Relaxed structures: Pnma NiSi(001) on R32 Ni3S2(01-12)

4 cells of NiSi(001) on 3 of Ni3S2(01-12), with [010] along [2-201]; the film is strained by +4.3% and −3.8% in the plane and −1.0% along its normal. The learned potential PET-MAD placed the film on the substrate, for up to three pairs of terminations. DFT then relaxed up to 6 Å on each side of the interface, with the rest of the substrate held and the rest of the film rigid, and the same atoms of each slab alone.

The interface (85 Ni, 30 S and 40 Si atoms), relaxed in r2SCAN+rVV10:
155
Lattice="4.0214 5.6594 0 -8.0427 5.6594 0 0 0 40.32" pbc="T T F"
Ni -2.472 2.153 7.011
Ni -6.493 7.812 7.011
Ni -2.472 7.812 7.011
S -0.499 2.856 7.2
S -4.521 8.515 7.2
S -0.499 8.515 7.2
S -6.792 5.726 7.444
S -2.77 5.726 7.444
S 1.251 5.726 7.444
Ni -4.769 4.9 7.981
Ni -0.748 4.9 7.981
Ni 3.273 4.9 7.981
Ni 0.142 1.425 8.832
Ni -3.879 7.085 8.832
Ni 0.142 7.085 8.832
Ni -6.812 4.926 9.499
Ni -2.791 4.926 9.499
Ni 1.231 4.926 9.499
S -4.836 5.646 10.205
S -0.815 5.646 10.205
S 3.207 5.646 10.205
S -2.89 2.82 10.278
S 1.131 2.82 10.278
S -2.89 8.48 10.278
Ni -0.894 2.097 10.953
Ni -4.915 7.756 10.953
Ni -0.894 7.756 10.953
Ni -3.884 4.273 11.657
Ni 0.137 4.273 11.657
Ni -3.884 9.933 11.657
Ni -2.888 2.108 12.397
Ni 1.133 2.108 12.397
Ni -2.888 7.767 12.397
S -0.894 2.83 13.077
S -6.954 5.659 13.116
S -2.933 5.659 13.116
S 1.089 5.659 13.116
S -4.915 8.489 13.077
S -0.894 8.489 13.077
Ni -4.96 4.937 13.796
Ni -0.938 4.937 13.796
Ni 3.083 4.937 13.796
Ni 0.078 1.444 14.525
Ni -3.943 7.104 14.525
Ni 0.078 7.104 14.525
Ni -6.964 4.949 15.256
Ni -2.938 4.942 15.256
Ni 1.075 4.933 15.26
S -0.936 5.673 15.92
S 3.066 5.656 15.927
S -2.977 8.512 15.936
S -2.966 2.847 15.954
S 1.023 2.828 15.967
S -4.968 5.648 15.957
Ni -0.995 2.106 16.622
Ni -5.037 7.74 16.645
Ni -0.944 7.798 16.611
Ni -3.967 4.301 17.434
Ni 0.013 4.269 17.396
Ni -4.058 9.892 17.371
Ni -2.922 7.786 18.002
Ni -2.954 2.123 18.13
Ni 0.951 2.054 18.147
S -5.126 8.42 18.745
S -0.92 8.494 18.743
S -1.036 2.901 18.792
S -2.898 5.712 18.751
S 0.918 5.71 18.803
S -7.364 5.65 18.922
Ni 2.808 4.792 19.542
Ni -1.109 4.929 19.642
Ni -5.753 4.49 19.858
Ni -3.971 7.125 19.999
Ni -0.089 7.069 20.329
Ni -6.402 6.882 20.482
Si -0.415 2.682 20.957
Si 1.458 5.61 21.148
Si -2.608 8.477 21.156
Si -4.55 5.571 21.452
Ni -0.38 0.464 21.629
Ni 1.709 3.378 21.636
Ni -2.284 6.198 21.577
Ni -4.426 3.343 21.713
Ni -2.285 1.987 22.206
Ni -0.371 4.654 22.167
Ni -6.423 4.707 22.37
Ni -4.35 7.614 22.387
Si -2.577 4.216 22.717
Si -0.49 6.984 22.719
Si -6.613 7.028 22.78
Si -4.613 9.874 22.823
Si -1.03 0.974 23.773
Si 0.979 3.81 23.771
Si -2.968 6.6 23.797
Si -5.034 3.775 23.868
Ni -1.265 3.255 24.341
Ni -5.271 6.084 24.352
Ni 0.754 6.081 24.357
Ni -3.274 8.904 24.378
Ni 0.749 1.848 24.991
Ni -3.252 4.673 25.011
Ni 2.758 4.676 25.023
Ni -1.247 7.481 25.026
Si -3.011 2.37 25.546
Si -7.035 5.203 25.54
Si -5.03 8.026 25.549
Si -1.001 5.188 25.551
Si -0.581 2.777 26.566
Si -4.602 5.607 26.566
Si 1.43 5.607 26.566
Si -2.591 8.437 26.566
Ni -0.336 0.483 27.105
Ni -4.357 3.313 27.105
Ni 1.675 3.313 27.105
Ni -2.347 6.142 27.105
Ni -2.346 1.898 27.765
Ni -6.368 4.727 27.765
Ni -0.336 4.727 27.765
Ni -4.357 7.557 27.765
Si -2.591 4.192 28.305
Si -6.612 7.021 28.305
Si -0.58 7.021 28.305
Si -4.601 9.851 28.305
Si -1.002 0.953 29.308
Si -5.024 3.782 29.308
Si 1.008 3.782 29.308
Si -3.013 6.612 29.308
Ni -1.241 3.243 29.831
Ni -5.262 6.072 29.831
Ni 0.77 6.072 29.831
Ni -3.252 8.902 29.831
Ni 0.751 1.841 30.501
Ni -3.27 4.67 30.501
Ni 2.762 4.67 30.501
Ni -1.26 7.5 30.501
Si -3.046 2.39 30.95
Si -7.067 5.22 30.95
Si -1.035 5.22 30.95
Si -5.057 8.049 30.95
Si -0.596 2.791 32.097
Si -4.617 5.621 32.097
Si 1.415 5.621 32.097
Si -2.607 8.451 32.097
Ni -0.407 0.537 32.483
Ni -4.429 3.366 32.483
Ni 1.604 3.366 32.483
Ni -2.418 6.196 32.483
Ni -2.442 1.967 33.124
Ni -6.463 4.797 33.124
Ni -0.431 4.797 33.124
Ni -4.452 7.627 33.124
Si -2.602 4.202 33.378
Si -6.623 7.032 33.378
Si -0.591 7.032 33.378
Si -4.612 9.862 33.378

The strained slab of Pnma NiSi(001) alone (40 Ni and 40 Si atoms), relaxed in r2SCAN+rVV10:
80
Lattice="4.0214 5.6594 0 -8.0427 5.6594 0 0 0 25.6" pbc="T T F"
Si -0.372 2.6 6.5
Si -4.394 5.43 6.5
Si 1.325 5.649 6.972
Si -2.696 8.479 6.972
Ni -0.461 0.432 7.056
Ni -4.483 3.262 7.056
Ni 1.649 3.404 7.058
Ni -2.372 6.234 7.058
Ni -2.284 2.046 7.616
Ni -0.486 4.578 7.618
Ni -6.306 4.876 7.617
Ni -4.508 7.408 7.619
Si -2.687 4.227 8.125
Si -0.524 6.949 8.091
Si -6.708 7.056 8.126
Si -4.545 9.778 8.092
Si -1.04 0.972 9.191
Si -5.061 3.801 9.19
Si 0.944 3.766 9.193
Si -3.077 6.595 9.193
Ni -1.299 3.249 9.742
Ni -5.32 6.079 9.743
Ni 0.755 6.05 9.704
Ni -3.266 8.88 9.704
Ni 0.731 1.82 10.396
Ni -3.29 4.65 10.396
Ni 2.756 4.641 10.37
Ni -1.266 7.471 10.37
Si -3.033 2.344 10.924
Si -7.054 5.174 10.924
Si -1.019 5.179 10.923
Si -5.04 8.009 10.923
Si -0.595 2.754 11.94
Si -4.616 5.584 11.94
Si 1.416 5.584 11.94
Si -2.606 8.414 11.94
Ni -0.351 0.46 12.48
Ni -4.372 3.29 12.48
Ni 1.66 3.29 12.48
Ni -2.361 6.12 12.48
Ni -2.361 1.875 13.139
Ni -6.382 4.705 13.139
Ni -0.35 4.705 13.139
Ni -4.372 7.534 13.139
Si -2.605 4.169 13.68
Si -6.627 6.999 13.68
Si -0.595 6.999 13.68
Si -4.616 9.829 13.68
Si -1.017 0.93 14.682
Si -5.038 3.76 14.682
Si 0.994 3.76 14.682
Si -3.028 6.589 14.682
Ni -1.256 3.22 15.206
Ni -5.277 6.05 15.206
Ni 0.755 6.05 15.206
Ni -3.266 8.88 15.206
Ni 0.736 1.818 15.876
Ni -3.285 4.648 15.876
Ni 2.747 4.648 15.876
Ni -1.274 7.477 15.876
Si -3.061 2.367 16.324
Si -7.082 5.197 16.324
Si -1.05 5.197 16.324
Si -5.071 8.027 16.324
Si -0.611 2.768 17.471
Si -4.632 5.598 17.471
Si 1.4 5.598 17.471
Si -2.621 8.428 17.471
Ni -0.422 0.514 17.858
Ni -4.443 3.344 17.858
Ni 1.589 3.344 17.858
Ni -2.432 6.173 17.858
Ni -2.456 1.944 18.498
Ni -6.478 4.774 18.498
Ni -0.446 4.774 18.498
Ni -4.467 7.604 18.498
Si -2.616 4.18 18.752
Si -6.638 7.01 18.752
Si -0.605 7.01 18.752
Si -4.627 9.839 18.752

The interface (85 Ni, 30 S and 40 Si atoms), relaxed in r2SCAN+rVV10:
155
Lattice="4.0214 5.6594 0 -8.0427 5.6594 0 0 0 40.32" pbc="T T F"
S -6.987 5.735 6.515
S -2.965 5.735 6.515
S 1.056 5.735 6.515
Ni -4.98 5.271 7.175
Ni -0.959 5.271 7.175
Ni 3.062 5.271 7.175
Ni 0.332 1.447 8.047
Ni -3.69 7.107 8.047
Ni 0.332 7.107 8.047
Ni -2.889 4.856 8.595
Ni 1.132 4.856 8.595
Ni -2.889 10.515 8.595
S -4.897 5.641 9.311
S -0.876 5.641 9.311
S 3.146 5.641 9.311
S -2.86 2.838 9.375
S 1.162 2.838 9.375
S -2.86 8.497 9.375
Ni -0.885 2.088 10.04
Ni -4.906 7.747 10.04
Ni -0.885 7.747 10.04
Ni -3.912 4.27 10.753
Ni 0.109 4.27 10.753
Ni -3.912 9.93 10.753
Ni -2.883 2.113 11.491
Ni 1.138 2.113 11.491
Ni -2.883 7.772 11.491
S -0.894 2.83 12.174
S -6.954 5.659 12.213
S -2.933 5.659 12.213
S 1.089 5.659 12.213
S -4.915 8.489 12.174
S -0.894 8.489 12.174
Ni -4.96 4.937 12.893
Ni -0.938 4.937 12.893
Ni 3.083 4.937 12.893
Ni 0.078 1.444 13.622
Ni -3.943 7.104 13.622
Ni 0.078 7.104 13.622
Ni -6.948 4.937 14.351
Ni -2.927 4.937 14.351
Ni 1.094 4.937 14.351
S -2.943 2.798 15.043
S -4.954 5.659 15.031
S -0.933 5.659 15.031
S 3.089 5.659 15.031
S 1.024 2.856 15.106
S -3.014 8.49 15.07
Ni -0.983 7.746 15.743
Ni -0.97 2.145 15.762
Ni -5.046 7.771 15.797
Ni -3.965 4.236 16.386
Ni -4.003 9.931 16.486
Ni 0.022 4.361 16.569
Ni -2.911 2.168 17.238
Ni -3.041 7.757 17.2
Ni 0.975 2.192 17.303
S -3.017 5.636 17.739
S -7.026 5.725 17.805
S -1.036 8.585 17.759
S -0.98 3.001 17.965
S 1.018 5.723 18.033
S -5.03 8.56 17.979
Ni -5.029 5.012 18.401
Ni 3.122 5.066 18.664
Ni -1.152 5.053 18.944
Ni -0.082 7.381 19.258
Ni -4.178 7.098 19.452
Ni -1.878 2.816 20.086
Ni -6.777 5.764 20.104
S -1.994 6.911 20.089
S -0.91 0.858 20.26
Ni 1.14 5.534 20.276
S -4.679 5.228 20.483
Ni 0.393 3.309 20.994
Si -5.623 7.749 21.145
Si -1.371 4.764 21.289
Si 0.496 7.508 21.497
Ni -3.612 4.146 22.029
Si -3.406 10.218 21.963
Ni 0.273 1.199 22.104
Ni 2.355 4.188 22.111
Ni -1.675 6.925 22.215
Ni -5.563 5.738 22.599
Ni -1.679 2.748 22.694
Ni 0.339 5.555 22.715
Ni -3.872 8.184 22.657
Si -1.443 8.936 23.179
Si 0.541 3.252 23.253
Si -3.379 6.042 23.348
Si 2.54 6.11 23.302
Si -2.994 3.678 24.239
Si -7.014 6.511 24.238
Si -0.979 6.49 24.308
Si -5.016 9.325 24.258
Ni -0.748 4.209 24.836
Ni -4.788 7.038 24.834
Ni 1.253 7.061 24.847
Ni -2.758 9.888 24.783
Ni 1.26 2.797 25.473
Ni -2.775 5.621 25.525
Ni 3.278 5.631 25.493
Ni -0.749 8.479 25.461
Si -0.997 2.271 26.027
Si -5.033 5.098 26.027
Si 1.011 5.097 26.023
Si -3.006 7.934 26.002
Si -1.427 4.692 27.041
Si -5.448 7.521 27.041
Si 0.584 7.521 27.041
Si -3.437 10.351 27.041
Ni 0.34 1.326 27.581
Ni -3.682 4.156 27.581
Ni 2.35 4.156 27.581
Ni -1.671 6.986 27.581
Ni -1.672 2.741 28.24
Ni -5.693 5.571 28.24
Ni 0.339 5.571 28.24
Ni -3.682 8.401 28.24
Si 0.584 3.277 28.781
Si -3.438 6.107 28.781
Si 2.594 6.107 28.781
Si -1.427 8.936 28.781
Si -3.015 3.686 29.783
Si -7.037 6.516 29.783
Si -1.005 6.516 29.783
Si -5.026 9.346 29.783
Ni -0.766 4.226 30.307
Ni -4.787 7.056 30.307
Ni 1.245 7.056 30.307
Ni -2.777 9.885 30.307
Ni 1.263 2.798 30.977
Ni -2.758 5.628 30.977
Ni 3.274 5.628 30.977
Ni -0.747 8.458 30.977
Si -0.972 2.249 31.425
Si -4.993 5.079 31.425
Si 1.039 5.079 31.425
Si -2.982 7.908 31.425
Si -1.411 4.678 32.572
Si -5.432 7.507 32.572
Si 0.6 7.507 32.572
Si -3.422 10.337 32.572
Ni 0.411 1.273 32.959
Ni -3.611 4.102 32.959
Ni 2.421 4.102 32.959
Ni -1.6 6.932 32.959
Ni -1.576 2.672 33.599
Ni -5.598 5.501 33.599
Ni 0.435 5.501 33.599
Ni -3.587 8.331 33.599
Si 0.594 3.266 33.853
Si -3.427 6.096 33.853
Si 2.605 6.096 33.853
Si -1.416 8.926 33.853

The interface (85 Ni, 30 S and 40 Si atoms), relaxed in r2SCAN+rVV10:
155
Lattice="4.0214 5.6594 0 -8.0427 5.6594 0 0 0 40.32" pbc="T T F"
Ni -3.285 4.195 6.824
Ni 0.736 4.195 6.824
Ni -3.285 9.855 6.824
Ni -2.554 2.078 7.478
Ni 1.467 2.078 7.478
Ni -2.554 7.737 7.478
S -0.595 2.827 7.677
S -4.617 8.486 7.677
S -0.595 8.486 7.677
S -6.745 5.735 8.048
S -2.724 5.735 8.048
S 1.297 5.735 8.048
Ni -4.797 4.909 8.628
Ni -0.776 4.909 8.628
Ni 3.246 4.909 8.628
Ni 0.137 1.45 9.386
Ni -3.885 7.109 9.386
Ni 0.137 7.109 9.386
Ni -6.825 4.935 10.103
Ni -2.803 4.935 10.103
Ni 1.218 4.935 10.103
S -2.897 2.824 10.834
S 1.125 2.824 10.834
S -4.842 5.659 10.784
S -0.821 5.659 10.784
S 3.201 5.659 10.784
S -2.897 8.484 10.834
Ni -0.899 2.106 11.515
Ni -4.92 7.766 11.515
Ni -0.899 7.766 11.515
Ni -3.904 4.274 12.236
Ni 0.117 4.274 12.236
Ni -3.904 9.933 12.236
Ni -2.888 2.108 12.965
Ni 1.133 2.108 12.965
Ni -2.888 7.767 12.965
S -0.894 2.83 13.644
S -4.915 8.489 13.644
S -0.894 8.489 13.644
S -6.954 5.659 13.684
S -2.933 5.659 13.684
S 1.089 5.659 13.684
Ni -4.96 4.937 14.364
Ni -0.938 4.937 14.364
Ni 3.083 4.937 14.364
Ni 0.096 1.431 15.068
Ni -3.951 7.099 15.112
Ni 0.07 7.098 15.083
Ni -6.952 4.94 15.833
Ni -2.958 4.945 15.83
Ni 1.087 4.938 15.813
S -2.978 2.847 16.472
S 1.056 2.835 16.508
S 3.104 5.638 16.501
S -4.971 5.662 16.525
S -0.971 5.692 16.465
S -2.989 8.502 16.57
Ni -0.963 2.109 17.115
Ni -5.003 7.759 17.242
Ni -0.996 7.797 17.217
Ni -0.008 4.277 17.879
Ni -4.025 4.315 17.999
Ni -3.917 9.926 18.016
Ni -2.913 2.124 18.567
Ni 0.941 2.078 18.693
Ni -2.949 7.885 19.082
S 0.914 5.737 19.204
S -1.047 2.946 19.254
S -5.105 8.377 19.321
S -0.765 8.419 19.36
S -2.993 5.711 19.492
S -7.514 5.808 19.629
Ni -5.986 4.386 20.01
Ni 2.698 4.711 19.97
Ni -1 5.011 20.128
Si -4.498 5.493 21.259
Si -0.614 2.649 21.434
Si 1.223 5.542 21.411
Si -2.765 8.312 21.406
Ni -0.381 0.391 21.805
Ni -4.492 3.166 21.775
Ni 1.641 3.221 21.84
Ni -2.376 6.069 21.888
Ni -2.4 1.776 22.538
Ni -6.399 4.637 22.487
Ni -0.42 4.577 22.566
Ni -4.438 7.348 22.559
Si -2.668 4.029 22.888
Si -0.586 6.89 22.946
Si -4.581 9.689 22.914
Si -6.654 6.901 22.954
Si -1.034 0.79 23.988
Si -5.083 3.646 23.979
Si 0.976 3.634 24.012
Si -3.052 6.449 24.048
Ni -1.312 3.106 24.547
Ni -5.333 5.927 24.565
Ni 0.71 5.934 24.56
Ni -3.315 8.755 24.562
Ni 0.712 1.687 25.203
Ni -3.322 4.498 25.193
Ni 2.73 4.515 25.202
Ni -1.287 7.359 25.201
Si -3.049 2.215 25.735
Si -7.08 5.041 25.737
Si -1.051 5.043 25.728
Si -5.068 7.873 25.733
Si -0.623 2.627 26.755
Si -4.644 5.457 26.755
Si 1.388 5.457 26.755
Si -2.634 8.287 26.755
Ni -0.378 0.333 27.295
Ni -4.4 3.163 27.295
Ni 1.632 3.163 27.295
Ni -2.389 5.992 27.295
Ni -2.389 1.748 27.955
Ni -6.41 4.577 27.955
Ni -0.378 4.577 27.955
Ni -4.399 7.407 27.955
Si -2.633 4.042 28.495
Si -6.654 6.871 28.495
Si -0.623 6.871 28.495
Si -4.644 9.701 28.495
Si -1.045 0.803 29.498
Si -5.066 3.632 29.498
Si 0.966 3.632 29.498
Si -3.055 6.462 29.498
Ni -1.284 3.093 30.021
Ni -5.305 5.923 30.021
Ni 0.727 5.923 30.021
Ni -3.294 8.752 30.021
Ni 0.709 1.691 30.691
Ni -3.313 4.52 30.691
Ni 2.719 4.52 30.691
Ni -1.302 7.35 30.691
Si -3.088 2.24 31.14
Si -7.11 5.07 31.14
Si -1.078 5.07 31.14
Si -5.099 7.899 31.14
Si -0.639 2.641 32.287
Si -4.66 5.471 32.287
Si 1.372 5.471 32.287
Si -2.649 8.3 32.287
Ni -0.449 0.387 32.673
Ni -4.471 3.216 32.673
Ni 1.561 3.216 32.673
Ni -2.46 6.046 32.673
Ni -2.484 1.817 33.314
Ni -6.505 4.647 33.314
Ni -0.473 4.647 33.314
Ni -4.495 7.477 33.314
Si -2.644 4.053 33.568
Si -6.665 6.882 33.568
Si -0.633 6.882 33.568
Si -4.655 9.712 33.568
